Relaxed structures from a DFT study of interstitial O near the interface of amorphous Al2O3 on amorphous InGaZnO4

They can include metastable forms and reference structures, such as a clean host or a free molecule. Learned potentials proposed many of the starting structures, and made any amorphous part.

A periodic cell (Al52Ga20In20O159Zn20, charge -2), relaxed in r2SCAN:
271
Lattice="11 0 0 0 11 0 0 0 25.6374" pbc="T T T"
O 7.592 9.492 0.235
O 0.289 9.93 0.241
Ga 8.276 3.772 0.284
In 2.563 3.946 0.474
Zn 6.867 0.255 0.561
Zn 3.612 0.526 0.664
O 5.709 7.199 0.654
O 8.956 5.359 1.033
O 5.888 3.226 1.149
Ga 5.687 5.297 1.058
In 10.95 6.142 1.12
In 3.56 7.509 1.099
O 1.383 7.721 1.111
In 9.432 9.103 1.097
O 3.834 5.389 1.285
O 9.055 2.67 1.548
O 3.385 9.75 1.505
O 3.087 2.211 1.578
O 0.408 0.97 1.723
Zn 10.963 2.884 1.659
Zn 1.521 9.656 1.828
O 5.63 0.323 2.091
O 0.903 4.48 2.174
Ga 5.832 2.076 2.539
O 9.773 7.511 2.507
O 8.905 10.458 2.664
O 6.399 5.542 2.829
Zn 8.486 5.819 2.91
Ga 10.482 0.27 3.147
O 4.324 7.723 3.109
Ga 2.903 2.009 3.38
In 4.438 9.904 3.363
Zn 8.827 2.819 3.468
O 0.566 9.724 3.535
O 1.248 6.726 3.747
O 7.162 1.919 3.81
O 4.64 2.662 3.851
Ga 10.896 7.955 3.931
O 3 0.302 3.981
Zn 5.017 4.688 4.009
Ga 1.367 4.846 3.967
In 6.141 7.357 4.146
O 9.28 4.523 4.17
O 1.684 2.947 4.317
O 6.218 9.449 4.349
O 10.063 1.519 4.379
Zn 3.023 7.132 4.521
In 7.685 10.945 4.482
O 3.23 5.155 4.597
O 8.021 6.945 4.869
Zn 1.834 10.203 5.066
O 3.245 8.885 5.287
Ga 5.73 2.347 5.494
O 6.223 4.145 5.47
Zn 0.099 2.638 5.631
O 10.722 8.059 5.712
O 0.753 4.737 5.814
In 8.227 5.016 5.86
O 8.97 10.184 5.914
O 5.232 6.76 5.992
O 6.629 0.886 6.111
In 2.741 3.931 6.324
O 4.154 2.28 6.55
Zn 0.242 6.388 6.633
In 8.732 8.225 6.588
O 1.079 10.634 6.788
In 4.567 8.491 6.9
O 1.472 2.407 7.113
O 9.761 2.315 7.177
O 9.35 6.287 7.25
Zn 2.735 0.835 7.434
Zn 5.688 5.386 7.373
In 9.991 0.163 7.459
O 1.767 7.333 7.48
O 6.825 8.762 7.603
O 7.472 4.421 7.72
Ga 1.071 9.008 7.715
O 4.193 10.449 7.666
O 3.994 4.565 7.918
In 6.316 10.912 7.947
Ga 4.458 2.813 8.43
O 10.318 9.003 8.373
In 8.102 2.567 8.504
O 8.275 0.288 8.699
O 6.083 1.955 8.69
In 0.261 2.923 8.755
O 4.29 8.018 8.945
Zn 8.515 5.681 8.955
O 3.247 1.633 9.213
Zn 2.417 7.065 9.262
O 2.024 9.627 9.251
O 6.164 5.983 9.353
O 10.737 0.98 9.462
O 9.535 4.018 9.496
In 6.555 8.082 9.645
Ga 3.869 9.744 9.602
O 1.625 3.916 9.906
O 5.677 10.218 9.926
O 8.577 7.342 10.021
Ga 10.272 8.093 10.091
O 0.61 6.852 10.297
Zn 1.14 10.919 10.309
O 4.683 3.425 10.372
Ga 4.904 5.234 10.456
Zn 5.97 1.858 10.69
O 7.951 2.057 10.704
O 3.297 6.246 10.745
In 9.057 0.216 10.753
Ga 2.857 2.747 10.78
O 10.622 9.657 11.161
O 1.93 1.254 11.446
In 9.103 3.557 11.486
In 1.361 5.265 11.539
O 3.552 9.298 11.586
O 6.029 8.103 11.707
Ga 4.304 7.422 11.93
O 7.91 9.981 11.914
Zn 5.855 10.155 11.98
O 5.279 1.021 12.231
O 5.277 5.715 12.231
O 10.94 3.459 12.315
O 2.762 3.843 12.365
O 7.946 4.759 12.564
Zn 7.062 6.501 12.579
O 10.17 0.767 12.758
Ga 0.839 1.673 12.791
Ga 10.813 9.932 13.07
Ga 2.583 9.183 13.212
O 0.815 8.376 13.345
Zn 4.185 4.537 13.447
O 0.569 5.617 13.502
O 3.376 7.461 13.467
Ga 7.9 9.232 13.61
Ga 5.941 1.758 13.734
O 1.449 10.788 13.733
O 7.784 2.12 13.834
O 8.198 7.448 13.791
O 5.756 3.568 14.004
Al 0.023 4.05 14.122
Al 7.585 3.952 14.113
O 6.455 10.215 14.167
O 0.824 2.463 14.383
Al 0.678 7.049 14.496
O 9.508 9.902 14.512
O 9.376 3.857 14.809
In 9.319 1.176 14.862
O 7.251 5.401 15.147
O 3.157 9.344 15.055
O 4.018 5.611 15.228
Al 3.698 7.545 15.295
O 5.308 1.363 15.471
Al 8.559 6.633 15.512
O 10.257 7.283 15.5
O 5.557 7.521 15.48
Al 1.907 10.486 15.511
O 1.972 6.822 15.63
O 3.012 3.388 15.808
Al 6.236 10.886 15.766
Al 5.649 5.754 15.916
O 0.638 4.328 15.97
Al 2.421 5.092 16.027
Al 1.364 2.554 16.092
Al 9.835 8.935 16.083
O 7.895 0.329 16.289
O 2.157 1.001 16.279
O 8.171 8.264 16.334
O 0.452 9.729 16.293
Al 4.574 2.769 16.384
O 10.48 1.97 16.52
Al 9.74 3.72 16.65
O 5.626 4.135 16.838
Al 6.483 8.176 16.91
O 5.521 9.751 16.863
O 8.918 5.31 17.076
O 8.024 2.936 17.184
O 3.805 7.701 17.316
Al 7.257 4.532 17.51
O 6.555 6.364 17.484
O 2.708 10.221 17.738
Al 7.872 1.289 17.777
O 2.438 5.257 17.808
Al 4.141 9.318 17.84
O 4.223 1.956 17.912
O 1.501 2.635 18.032
Al 0.964 9.656 18.019
Al 2.592 1.08 18.12
Al 2.627 6.912 18.339
O 10.297 3.615 18.463
O 1.293 8.021 18.541
O 10.129 9.175 18.471
O 6.46 0.621 18.613
Al 10.84 1.872 18.608
Al 1.116 4.359 18.651
O 6.735 8.532 18.709
O 0.807 0.263 18.792
O 9.274 0.939 18.788
O 0.111 5.821 18.934
Al 7.19 6.832 19.149
Al 9.419 5.131 19.183
O 7.493 4.783 19.301
Al 10.645 7.518 19.267
Al 5.08 1.574 19.438
O 8.923 6.909 19.387
O 4.53 9.38 19.626
Al 9.454 10.384 19.607
Al 6.359 10.016 19.732
O 3.268 0.949 19.894
O 3.408 6.779 19.93
O 1.874 4.268 20.329
O 0.423 1.973 20.416
O 5.975 2.847 20.419
O 5.931 6.424 20.356
O 7.968 10.223 20.466
Al 0.963 0.251 20.676
Al 6.17 4.661 20.739
Al 4.823 7.801 20.721
O 5.534 0.401 20.834
O 2.045 9.792 20.826
O 9.764 4.747 20.915
Al 3.728 10.521 20.904
Al 2.933 5.509 21.047
O 0.086 7.554 20.997
O 10.425 10.42 21.044
Al 1.288 3.026 21.463
O 6.177 8.818 21.452
O 4.362 4.613 21.61
Al 6.588 1.698 21.777
Al 0.025 5.838 21.77
Al 1.653 8.213 21.759
O 3.594 8.248 22.004
O 1.789 6.307 22.132
Al 7.584 9.643 22.088
O 8.266 2.362 22.214
O 7.193 4.883 22.27
Al 8.876 4.219 22.359
O 0.993 0.521 22.496
O 2.686 2.493 22.492
O 0.409 3.989 22.619
O 3.843 10.945 22.713
Al 10.603 10.28 22.837
Al 4.139 3.415 22.89
O 6.967 0.125 22.953
O 9.049 9.11 22.953
O 5.617 2.464 23.075
O 9.774 5.982 23.065
Al 2.463 0.882 23.289
O 0.766 8.91 23.264
O 5.024 6.45 23.596
Al 4.137 7.914 23.63
Al 6.582 5.781 23.68
Al 9.271 7.502 23.746
Al 5.332 10.823 23.667
Al 8.712 1.75 23.838
O 10 0.55 24.159
O 9.304 3.563 24.176
O 7.574 7.193 24.177
O 5.359 9.138 24.241
Al 0.092 3.937 24.314
O 4.063 3.515 24.658
O 2.817 8.037 24.749
O 2.159 0.549 24.95
Al 5.713 2.672 24.972
Al 1.043 8.42 25.002
O 5.17 0.848 25.104
O 7.489 1.955 25.121
O 6.686 4.62 25.057
O 0.998 5.153 25.184
O 10.261 7.7 25.206
Al 6.561 8.24 25.202
O 0.573 2.587 25.335
Al 0.458 0.756 25.504

A periodic cell (Al52Ga20In20O159Zn20), relaxed in r2SCAN:
271
Lattice="11 0 0 0 11 0 0 0 25.6374" pbc="T T T"
O 7.59 9.488 0.249
Ga 8.269 3.76 0.28
O 0.279 9.926 0.252
In 2.568 3.95 0.486
Zn 6.868 0.251 0.564
Zn 3.581 0.535 0.648
O 5.707 7.202 0.676
O 8.96 5.346 1.028
Ga 5.686 5.297 1.063
In 10.952 6.14 1.119
In 3.557 7.511 1.105
O 1.383 7.723 1.131
In 9.427 9.099 1.107
O 5.891 3.226 1.161
O 3.836 5.389 1.313
O 3.385 9.768 1.511
O 3.084 2.208 1.59
O 9.049 2.678 1.567
O 0.4 0.965 1.732
Zn 10.964 2.883 1.659
Zn 1.519 9.662 1.829
O 5.692 0.315 2.14
O 0.898 4.481 2.195
O 9.77 7.505 2.52
Ga 5.845 2.082 2.551
O 8.9 10.448 2.695
O 6.402 5.545 2.844
Zn 8.491 5.812 2.89
O 4.314 7.747 3.127
Ga 10.478 0.27 3.157
In 4.455 9.924 3.349
Ga 2.909 2.009 3.391
Zn 8.837 2.818 3.482
O 0.57 9.726 3.55
O 1.24 6.726 3.797
O 7.157 1.948 3.857
O 4.647 2.672 3.862
Ga 10.895 7.962 3.935
O 3.027 0.31 4.013
Zn 5.011 4.691 4.004
Ga 1.367 4.846 3.98
In 6.144 7.365 4.13
O 9.283 4.533 4.168
O 1.703 2.951 4.347
O 10.069 1.523 4.394
O 6.187 9.453 4.427
Zn 3.025 7.14 4.535
In 7.672 10.947 4.484
O 3.233 5.162 4.615
O 8.02 6.965 4.882
Zn 1.839 10.209 5.061
O 3.213 8.87 5.348
Ga 5.747 2.344 5.489
O 6.21 4.159 5.505
Zn 0.114 2.628 5.636
O 10.724 8.082 5.733
O 0.756 4.734 5.843
In 8.22 5.027 5.84
O 8.967 10.192 5.926
O 5.246 6.766 5.986
O 6.648 0.895 6.143
In 2.755 3.934 6.33
O 4.169 2.279 6.563
Zn 0.229 6.395 6.615
In 8.712 8.235 6.577
O 1.098 10.648 6.799
In 4.614 8.511 6.878
O 1.487 2.408 7.127
O 9.775 2.316 7.19
O 9.349 6.292 7.238
Zn 5.685 5.381 7.333
Zn 2.745 0.843 7.429
In 9.997 0.164 7.471
O 1.727 7.315 7.506
O 6.824 8.764 7.625
O 7.484 4.434 7.722
Ga 1.076 9.017 7.702
O 4.21 10.452 7.709
O 4.012 4.567 7.946
In 6.336 10.916 7.969
Ga 4.475 2.805 8.429
O 10.328 9.021 8.373
In 8.113 2.567 8.503
O 8.284 0.291 8.723
O 6.096 1.951 8.721
In 0.266 2.934 8.755
Zn 8.515 5.689 8.936
O 4.242 7.984 8.921
O 3.255 1.636 9.216
Zn 2.422 7.06 9.256
O 2.017 9.613 9.269
O 6.186 6.007 9.353
O 10.742 0.996 9.477
O 9.542 4.045 9.486
Ga 3.863 9.723 9.588
In 6.607 8.083 9.67
O 1.633 3.93 9.906
O 5.688 10.122 9.944
O 8.614 7.34 10.005
Ga 10.299 8.118 10.079
O 0.647 6.866 10.28
Zn 1.146 10.936 10.305
O 4.69 3.435 10.386
Ga 4.903 5.242 10.411
Zn 6.005 1.927 10.723
O 7.973 2.087 10.712
O 3.309 6.258 10.738
In 9.065 0.236 10.774
Ga 2.858 2.752 10.771
O 10.618 9.663 11.169
O 1.944 1.264 11.454
In 9.119 3.6 11.477
In 1.332 5.259 11.541
O 3.592 9.303 11.604
O 6.046 8.071 11.773
Ga 4.278 7.437 11.93
O 7.888 9.972 11.896
Zn 5.833 10.143 11.99
O 5.298 1.004 12.208
O 5.275 5.721 12.218
O 10.949 3.47 12.301
O 2.789 3.882 12.349
O 7.916 4.771 12.549
Zn 7.001 6.477 12.685
O 10.168 0.765 12.77
Ga 0.851 1.636 12.814
Ga 10.81 9.926 13.084
Ga 2.578 9.186 13.226
O 0.817 8.375 13.336
Zn 4.172 4.54 13.476
O 0.559 5.624 13.493
O 3.363 7.449 13.467
Ga 7.896 9.238 13.607
Ga 5.931 1.744 13.732
O 1.448 10.79 13.74
O 7.77 2.112 13.825
O 8.212 7.448 13.759
O 5.749 3.561 13.95
Al 7.579 3.94 14.101
Al 0.021 4.053 14.117
O 6.432 10.213 14.146
O 0.866 2.494 14.362
Al 0.67 7.053 14.494
O 9.494 9.893 14.509
O 9.364 3.853 14.78
In 9.297 1.167 14.868
O 3.16 9.343 15.048
O 7.218 5.43 15.068
O 4.014 5.609 15.222
Al 3.69 7.547 15.303
O 5.287 1.361 15.457
Al 8.563 6.597 15.543
O 10.247 7.281 15.492
O 5.548 7.521 15.47
Al 1.917 10.481 15.541
O 1.966 6.822 15.623
O 3.008 3.397 15.807
Al 6.212 10.879 15.759
Al 5.645 5.752 15.916
O 0.623 4.334 15.961
Al 2.406 5.095 16.032
Al 1.355 2.558 16.088
Al 9.824 8.929 16.097
O 7.872 0.32 16.278
O 2.157 1.012 16.274
O 8.156 8.249 16.312
O 0.444 9.724 16.285
Al 4.558 2.759 16.391
O 10.475 1.973 16.486
Al 9.73 3.715 16.635
O 5.635 4.12 16.805
Al 6.474 8.172 16.907
O 5.507 9.742 16.855
O 8.884 5.307 17.005
O 8.02 2.924 17.172
O 3.799 7.694 17.31
Al 7.247 4.508 17.523
O 6.548 6.349 17.472
O 2.694 10.209 17.701
Al 7.858 1.276 17.774
O 2.423 5.258 17.808
Al 4.132 9.313 17.843
O 4.211 1.955 17.916
O 1.482 2.635 18.028
Al 0.951 9.646 18.014
Al 2.579 1.076 18.122
Al 2.625 6.91 18.347
O 10.11 9.161 18.447
O 10.271 3.614 18.453
O 1.279 8.01 18.537
O 6.446 0.612 18.609
Al 10.829 1.869 18.619
Al 1.112 4.351 18.657
O 6.731 8.522 18.7
O 0.804 0.257 18.784
O 9.27 0.925 18.77
O 0.091 5.804 18.939
Al 7.179 6.823 19.146
Al 9.407 5.105 19.235
O 7.498 4.769 19.299
Al 10.633 7.506 19.259
Al 5.069 1.565 19.443
O 8.915 6.89 19.384
O 4.52 9.371 19.622
Al 9.442 10.372 19.599
Al 6.351 10.005 19.737
O 3.256 0.933 19.888
O 3.401 6.772 19.935
O 1.863 4.266 20.334
O 5.92 6.41 20.347
O 0.414 1.968 20.414
O 5.962 2.841 20.422
O 7.961 10.22 20.466
Al 0.96 0.24 20.672
Al 4.817 7.792 20.726
O 5.524 0.392 20.835
Al 6.149 4.651 20.756
O 2.042 9.781 20.824
O 9.76 4.724 20.946
Al 3.725 10.513 20.911
O 0.088 7.526 20.992
O 10.426 10.394 21.029
Al 2.928 5.502 21.053
O 6.174 8.808 21.441
Al 1.284 3.016 21.469
O 4.354 4.607 21.622
Al 6.575 1.689 21.783
Al 0.026 5.809 21.809
Al 1.657 8.213 21.767
O 3.592 8.244 22.01
O 1.785 6.311 22.136
Al 7.576 9.637 22.09
O 8.251 2.355 22.218
O 7.177 4.881 22.278
Al 8.849 4.202 22.379
O 0.981 0.514 22.487
O 2.682 2.481 22.491
O 0.433 3.998 22.632
O 3.837 10.937 22.72
Al 10.593 10.271 22.831
Al 4.13 3.405 22.902
O 6.96 0.119 22.958
O 9.044 9.101 22.951
O 5.606 2.451 23.086
O 9.768 5.976 23.083
Al 2.45 0.871 23.285
O 0.758 8.902 23.264
O 5.012 6.448 23.614
Al 4.131 7.916 23.639
Al 6.572 5.782 23.69
Al 5.325 10.823 23.681
Al 8.7 1.733 23.837
Al 9.262 7.499 23.758
O 9.992 0.539 24.158
O 9.301 3.552 24.174
O 7.566 7.19 24.189
O 5.356 9.136 24.25
Al 0.09 3.932 24.323
O 4.057 3.508 24.671
O 2.809 8.039 24.759
O 2.137 0.543 24.945
Al 5.706 2.667 24.982
Al 1.037 8.42 25.009
O 5.167 0.842 25.128
O 7.487 1.953 25.131
O 6.679 4.617 25.066
O 1.001 5.144 25.196
O 10.259 7.696 25.218
Al 6.555 8.239 25.213
O 0.557 2.58 25.347
Al 0.44 0.751 25.504

A periodic cell (Al52Ga20In20O159Zn20, charge +2, net moment 2 μB), relaxed in HSE06:
271
Lattice="11 0 0 0 11 0 0 0 25.6374" pbc="T T T"
O 7.576 9.47 0.241
Ga 8.314 3.758 0.303
O 0.266 9.918 0.25
In 2.601 3.96 0.503
Zn 6.925 0.238 0.664
Zn 3.545 0.556 0.679
O 5.698 7.199 0.65
In 9.411 9.084 1.047
Ga 5.699 5.317 1.071
O 8.997 5.332 1.075
In 10.965 6.141 1.141
In 3.586 7.522 1.078
O 1.402 7.72 1.141
O 5.857 3.239 1.182
O 3.848 5.399 1.325
O 9.1 2.688 1.611
Zn 0.009 2.906 1.62
O 3.348 9.841 1.632
O 0.418 0.976 1.739
O 3.089 2.215 1.663
Zn 1.47 9.656 1.823
O 0.937 4.494 2.2
O 5.849 0.305 2.368
O 9.667 7.55 2.526
O 8.815 10.586 2.482
Ga 5.819 2.132 2.574
O 6.396 5.585 2.868
Zn 8.458 5.822 2.91
Ga 10.379 0.313 3.075
O 4.302 7.718 3.092
Ga 2.871 2.026 3.454
Zn 8.867 2.884 3.504
O 0.425 9.748 3.497
In 4.28 9.898 3.502
O 7.167 2.11 3.843
O 1.065 6.727 3.764
O 4.621 2.7 3.901
Ga 10.754 8.005 3.947
Zn 5.002 4.703 3.963
Ga 1.374 4.885 3.976
In 7.373 10.925 4.101
O 2.956 0.389 4.245
O 9.342 4.571 4.245
Zn 2.881 7.145 4.261
In 6.024 7.344 4.288
O 1.682 3.031 4.377
O 6.03 9.399 4.45
O 10.138 1.48 4.482
O 3.24 5.216 4.613
O 7.914 6.934 4.99
Zn 1.613 10.178 5.032
O 2.984 8.838 5.162
Ga 5.765 2.445 5.478
O 8.741 10.09 5.474
O 6.189 4.257 5.554
Zn 0.179 2.956 5.659
O 10.659 8.187 5.752
O 6.592 0.904 5.934
O 0.89 4.912 5.916
In 8.28 5.042 5.914
O 5.13 6.849 6.18
In 9.782 0.548 6.437
In 2.827 4.084 6.4
In 8.661 8.257 6.523
O 4.201 2.408 6.623
Zn 0.314 6.574 6.656
O 0.827 10.764 6.73
In 3.891 8.278 6.947
Zn 2.812 0.934 7.039
O 9.813 2.598 7.057
O 1.578 2.542 7.183
O 9.436 6.347 7.297
O 4.222 10.371 7.309
Zn 5.732 5.364 7.351
O 1.738 7.709 7.598
In 6.399 10.842 7.648
O 7.526 4.466 7.783
O 7.1 8.861 7.8
Ga 0.798 9.317 7.882
O 8.473 0.441 8.121
O 4.037 4.569 8.121
In 8.146 2.576 8.474
O 6.132 1.901 8.638
Ga 4.431 2.663 8.553
O 10.154 9.076 8.722
In 0.287 2.981 8.768
Zn 8.777 5.545 8.939
O 3.355 1.121 9.072
O 4.271 8.284 9.06
Ga 3.91 10.182 9.183
O 1.993 9.734 9.327
O 5.994 6.03 9.399
O 0.009 1.123 9.632
O 9.508 3.813 9.642
Zn 2.076 7.622 9.562
In 6.375 8.127 9.588
O 5.69 10.4 9.879
In 9.426 10.891 9.926
O 1.677 3.852 10.031
Ga 4.429 5.241 10.046
Zn 1.723 0.502 10.11
O 8.316 7.079 10.17
O 4.498 3.379 10.35
Ga 9.969 7.948 10.278
O 0.377 6.826 10.359
Zn 6.192 1.331 10.525
O 8.148 1.485 10.551
O 3.05 6.409 10.668
Ga 2.906 3.006 11.223
Zn 7.053 5.71 11.268
O 9.886 9.451 11.394
In 1.084 5.219 11.544
O 2.273 1.373 11.721
In 9.164 2.831 11.696
Ga 4.2 7.465 11.722
O 3.411 9.338 11.755
O 5.198 5.788 11.852
O 5.922 8.372 11.85
Zn 5.127 10.342 12.049
O 5.305 1.243 12.193
O 10.981 3.401 12.339
O 8.087 4.518 12.3
O 2.76 4.249 12.55
O 10.243 0.804 12.802
O 8.836 7.152 12.907
Ga 0.972 1.476 12.979
Ga 10.639 9.914 13.095
O 0.805 8.338 13.32
Ga 2.494 9.211 13.345
Zn 4.348 4.848 13.418
O 8.17 7.999 13.412
O 0.372 5.609 13.479
O 3.966 7.609 13.57
Ga 5.973 2.012 13.68
O 7.851 2.164 13.68
Ga 5.766 8.363 13.78
O 1.405 10.732 13.859
O 5.91 3.822 13.958
Al 7.748 4.105 14.009
O 5.995 10.132 14.049
Al 0.055 3.993 14.136
O 1.03 2.531 14.389
Al 0.592 6.991 14.471
O 9.556 9.964 14.576
O 9.4 3.807 14.831
In 9.255 1.08 14.862
O 7.459 5.615 15.016
O 3.069 9.225 15.137
O 5.323 1.465 15.358
O 4.145 5.668 15.353
Al 3.637 7.475 15.44
O 5.737 7.572 15.437
O 1.984 6.705 15.461
O 10.177 7.212 15.471
Al 1.893 10.408 15.719
Al 6.097 10.893 15.656
O 3.076 3.392 15.867
Al 5.84 5.687 15.891
O 0.654 4.289 16.009
Al 9.839 8.929 15.967
Al 1.411 2.522 16.124
Al 2.441 5.037 16.057
Al 8.641 6.47 16.085
O 7.748 0.293 16.194
O 2.219 0.979 16.312
O 10.508 1.883 16.438
Al 4.6 2.749 16.439
O 8.254 8.231 16.425
O 0.437 9.611 16.41
Al 9.784 3.557 16.68
O 5.763 4.086 16.788
O 5.512 9.723 16.831
Al 6.586 8.236 16.999
O 8.068 2.777 17.241
O 8.93 5.119 17.196
O 3.849 7.646 17.312
O 6.7 6.367 17.411
Al 7.291 4.297 17.661
O 2.695 10.136 17.689
Al 7.868 1.116 17.778
O 2.449 5.241 17.819
O 4.284 1.903 17.936
Al 4.161 9.285 17.881
O 1.521 2.585 18.055
Al 0.943 9.562 18.145
Al 2.615 1.031 18.166
Al 2.698 6.853 18.419
O 10.313 3.506 18.5
O 1.349 7.923 18.597
O 6.47 0.511 18.664
O 9.315 0.796 18.739
Al 10.873 1.788 18.686
Al 1.146 4.302 18.681
O 10.204 9.089 18.676
O 0.869 0.217 18.839
O 6.752 8.482 18.759
O 0.112 5.732 18.954
Al 7.212 6.762 19.191
Al 9.457 5.027 19.269
Al 10.678 7.429 19.343
O 7.483 4.707 19.365
O 8.942 6.806 19.366
Al 5.101 1.485 19.494
O 4.539 9.316 19.647
Al 9.464 10.314 19.7
Al 6.368 9.954 19.833
O 3.328 0.854 19.893
O 3.473 6.707 19.983
O 1.909 4.23 20.355
O 5.951 6.363 20.372
O 0.456 1.928 20.458
O 5.973 2.782 20.47
O 7.976 10.193 20.541
Al 0.969 0.205 20.744
Al 6.149 4.599 20.821
Al 4.856 7.745 20.776
O 5.55 0.333 20.898
O 2.038 9.747 20.855
O 9.778 4.681 20.985
Al 3.738 10.437 20.974
Al 2.959 5.459 21.109
O 0.093 7.464 21.061
O 10.425 10.417 21.122
Al 1.317 2.996 21.498
O 6.207 8.77 21.467
O 4.387 4.56 21.673
Al 6.596 1.644 21.831
Al 1.65 8.172 21.803
Al 0.064 5.767 21.855
O 3.614 8.271 22.013
O 1.836 6.287 22.179
Al 7.59 9.613 22.163
O 8.254 2.339 22.264
O 7.182 4.848 22.325
Al 8.858 4.186 22.419
O 1.002 0.484 22.548
O 2.704 2.447 22.517
O 0.482 3.993 22.653
O 3.859 10.926 22.775
Al 4.153 3.349 22.939
Al 10.605 10.253 22.897
O 6.989 0.103 23.021
O 9.062 9.077 23.007
O 5.608 2.369 23.146
O 9.789 5.925 23.123
Al 2.47 0.851 23.324
O 0.77 8.875 23.295
O 5.038 6.476 23.595
Al 4.151 7.939 23.643
Al 6.579 5.772 23.72
Al 5.348 10.852 23.745
Al 9.288 7.46 23.773
Al 8.702 1.721 23.878
O 9.996 0.534 24.2
O 9.327 3.533 24.205
O 7.587 7.172 24.199
Al 0.113 3.933 24.336
O 5.37 9.145 24.255
O 4.075 3.478 24.701
O 2.84 8.069 24.783
O 2.143 0.528 24.98
Al 5.725 2.647 25.035
Al 1.05 8.408 25.024
O 6.701 4.625 25.111
O 5.202 0.814 25.247
O 7.509 1.965 25.19
O 1.018 5.13 25.233
O 10.281 7.668 25.236
Al 6.56 8.227 25.196
O 0.59 2.574 25.343
Al 0.439 0.75 25.505
